Relaxed structures: P4/nmm WO3(001) on Pnma Ba3GeO(010)

2 cells of WO3(001) on 1 of Ba3GeO(010), with [1-10] along [001]; the film is strained by +1.2% and +0.1% in the plane and −0.2% along its normal. The learned potential PET-MAD placed the film on the substrate, for up to three pairs of terminations. DFT then relaxed up to 6 Å on each side of the interface, with the rest of the substrate held and the rest of the film rigid, and the same atoms of each slab alone.

The interface (30 Ba, 10 Ge, 82 O and 24 W atoms), relaxed in r2SCAN+rVV10:
146
Lattice="7.5074 0 0 0 7.5859 0 0 0 64" pbc="T T F"
O 4.145 3.684 7.123
Ba 5.199 1.669 7.185
Ba 5.694 5.381 7.293
Ba 2.91 3.92 9.263
Ba 0.664 0.147 9.444
Ge 7.208 3.423 9.421
Ge 3.862 7.307 9.52
Ba 5.333 1.646 11.675
Ba 5.843 5.399 11.651
O 0.057 7.572 12.005
O 3.684 3.782 12.1
Ba 1.61 2.164 12.496
Ba 2.143 5.957 12.496
Ge 3.682 0.236 14.768
Ba 4.296 3.687 14.768
Ge 0.071 4.029 14.768
Ba 6.965 7.48 14.768
Ba 1.61 2.164 17.041
Ba 2.143 5.957 17.041
O 0 0 17.444
O 3.754 3.793 17.444
Ba 5.364 1.629 17.846
Ba 5.897 5.422 17.846
Ba 0.542 0.106 20.119
Ge 7.436 3.557 20.119
Ba 3.212 3.899 20.119
Ge 3.825 7.35 20.119
Ba 5.364 1.629 22.391
Ba 5.897 5.422 22.391
O 0 0 22.794
O 3.754 3.793 22.794
Ba 1.61 2.164 23.197
Ba 2.143 5.957 23.197
Ge 3.682 0.236 25.469
Ba 4.296 3.687 25.469
Ge 0.071 4.029 25.469
Ba 6.965 7.48 25.469
Ba 1.61 2.164 27.742
Ba 2.143 5.957 27.742
O 3.755 3.914 27.821
O 7.454 0.075 28.107
Ba 5.6 5.735 28.437
Ba 5.492 2.084 28.542
Ge 3.619 0.246 30.183
Ge 7.377 3.963 30.54
Ba 0.445 7.319 30.782
Ba 4.831 6.353 32.93
Ba 1.565 2.449 33.023
Ba 5.192 2.441 32.958
O 7.122 0.444 33.253
O 3.332 4.306 33.342
O 3.358 0.711 33.534
O 7.036 2.513 34.925
O 5.301 4.442 34.968
W 7.137 0.486 35.112
O 1.415 4.259 35.142
O 5.266 0.49 35.239
W 3.316 4.401 35.196
O 7.179 6.189 35.224
O 1.455 0.677 35.334
O 3.293 6.269 35.289
O 3.443 2.528 35.379
W 3.357 0.6 35.525
W 7.092 4.336 35.594
O 7.08 0.602 37.181
O 3.369 4.413 37.204
O 3.384 0.575 37.31
O 7.055 4.28 37.314
W 7.055 0.475 38.967
W 3.311 4.263 39.003
O 1.468 0.649 39.205
O 5.222 0.579 39.201
O 3.384 2.479 39.168
O 7.065 2.483 39.228
O 1.468 4.372 39.201
O 5.221 4.441 39.205
O 3.312 6.276 39.228
O 7.137 6.272 39.168
W 3.298 0.458 39.469
W 7.052 4.251 39.469
O 7.098 0.573 41.111
O 3.345 4.366 41.111
O 3.339 0.576 41.211
O 7.093 4.369 41.211
W 7.059 0.456 42.847
W 3.306 4.249 42.847
O 1.468 0.649 43.119
O 5.222 0.579 43.115
O 3.384 2.479 43.082
O 7.065 2.483 43.142
O 1.468 4.372 43.115
O 5.221 4.441 43.119
O 3.312 6.276 43.142
O 7.137 6.272 43.082
W 3.298 0.458 43.383
W 7.052 4.251 43.383
O 7.098 0.573 45.025
O 3.345 4.366 45.025
O 3.339 0.576 45.125
O 7.093 4.369 45.125
W 7.059 0.456 46.761
W 3.306 4.249 46.761
O 1.468 0.649 47.033
O 5.222 0.579 47.029
O 3.384 2.479 46.996
O 1.468 4.372 47.029
O 5.221 4.441 47.033
O 7.137 6.272 46.996
O 7.065 2.483 47.056
O 3.312 6.276 47.056
W 3.298 0.458 47.297
W 7.052 4.251 47.297
O 7.098 0.573 48.939
O 3.345 4.366 48.939
O 3.339 0.576 49.039
O 7.093 4.369 49.039
W 7.059 0.456 50.675
W 3.306 4.249 50.675
O 1.468 0.649 50.947
O 5.222 0.579 50.943
O 3.384 2.479 50.91
O 1.468 4.372 50.943
O 5.221 4.441 50.947
O 7.137 6.272 50.91
O 7.065 2.483 50.97
O 3.312 6.276 50.97
W 3.298 0.458 51.211
W 7.052 4.251 51.211
O 7.115 0.58 52.902
O 3.361 4.373 52.902
O 3.333 0.576 52.959
O 7.087 4.368 52.959
W 7.098 0.532 54.62
W 3.345 4.325 54.62
O 5.27 0.609 55.016
O 3.38 2.536 54.994
O 1.516 4.402 55.016
O 7.133 6.329 54.994
O 1.44 0.649 55.052
O 7.095 2.466 55.054
O 5.194 4.442 55.052
O 3.341 6.259 55.054
W 3.339 0.52 55.298
W 7.093 4.313 55.298
O 3.367 0.605 56.98
O 7.121 4.398 56.98

The strained slab of P4/nmm WO3(001) alone (72 O and 24 W atoms), relaxed in r2SCAN+rVV10:
96
Lattice="7.5074 0 0 0 7.5859 0 0 0 38.4" pbc="T T F"
O 7.079 0.507 7.335
O 3.327 4.354 7.34
W 7.07 0.419 9.019
W 3.325 4.454 9.022
O 1.481 0.533 9.299
O 5.158 0.533 9.283
O 3.323 2.435 9.344
O 7.075 2.441 9.33
O 1.408 4.342 9.289
O 5.238 4.342 9.296
O 7.075 6.161 9.259
O 3.323 6.301 9.254
W 3.317 0.643 9.695
W 7.078 4.228 9.693
O 7.069 0.534 11.309
O 3.317 4.359 11.313
O 3.325 0.563 11.422
O 7.08 4.288 11.421
W 7.033 0.431 13.054
W 3.279 4.225 13.056
O 5.197 0.545 13.331
O 1.443 0.614 13.335
O 3.359 2.445 13.298
O 1.443 4.338 13.331
O 5.197 4.407 13.335
O 7.113 6.238 13.298
O 7.041 2.449 13.357
O 3.287 6.242 13.357
W 3.273 0.424 13.599
W 7.027 4.217 13.599
O 7.074 0.539 15.241
O 3.32 4.332 15.241
O 3.315 0.542 15.341
O 7.068 4.335 15.341
W 7.035 0.422 16.977
W 3.281 4.215 16.977
O 5.197 0.545 17.245
O 1.443 0.614 17.249
O 3.359 2.445 17.212
O 1.443 4.338 17.245
O 5.197 4.407 17.249
O 7.113 6.238 17.212
O 7.041 2.449 17.271
O 3.287 6.242 17.271
W 3.273 0.424 17.513
W 7.027 4.217 17.513
O 7.074 0.539 19.154
O 3.32 4.332 19.154
O 3.315 0.542 19.255
O 7.068 4.335 19.255
W 7.035 0.422 20.891
W 3.281 4.215 20.891
O 3.359 2.445 21.126
O 7.113 6.238 21.126
O 5.197 0.545 21.159
O 1.443 0.614 21.163
O 7.041 2.449 21.185
O 1.443 4.338 21.159
O 5.197 4.407 21.163
O 3.287 6.242 21.185
W 3.273 0.424 21.427
W 7.027 4.217 21.427
O 7.074 0.539 23.068
O 3.32 4.332 23.068
O 3.315 0.542 23.169
O 7.068 4.335 23.169
W 7.035 0.422 24.805
W 3.281 4.215 24.805
O 3.359 2.445 25.04
O 7.113 6.238 25.04
O 5.197 0.545 25.073
O 1.443 0.614 25.077
O 7.041 2.449 25.099
O 1.443 4.338 25.073
O 5.197 4.407 25.077
O 3.287 6.242 25.099
W 3.273 0.424 25.34
W 7.027 4.217 25.34
O 7.09 0.546 27.031
O 3.336 4.339 27.031
O 3.309 0.541 27.089
O 7.062 4.334 27.089
W 7.074 0.498 28.75
W 3.32 4.291 28.75
O 5.245 0.575 29.146
O 3.355 2.502 29.123
O 1.492 4.368 29.146
O 7.109 6.295 29.123
O 1.415 0.615 29.182
O 7.07 2.432 29.184
O 5.169 4.408 29.182
O 3.316 6.225 29.184
W 3.314 0.486 29.427
W 7.068 4.279 29.427
O 3.342 0.571 31.109
O 7.096 4.364 31.109
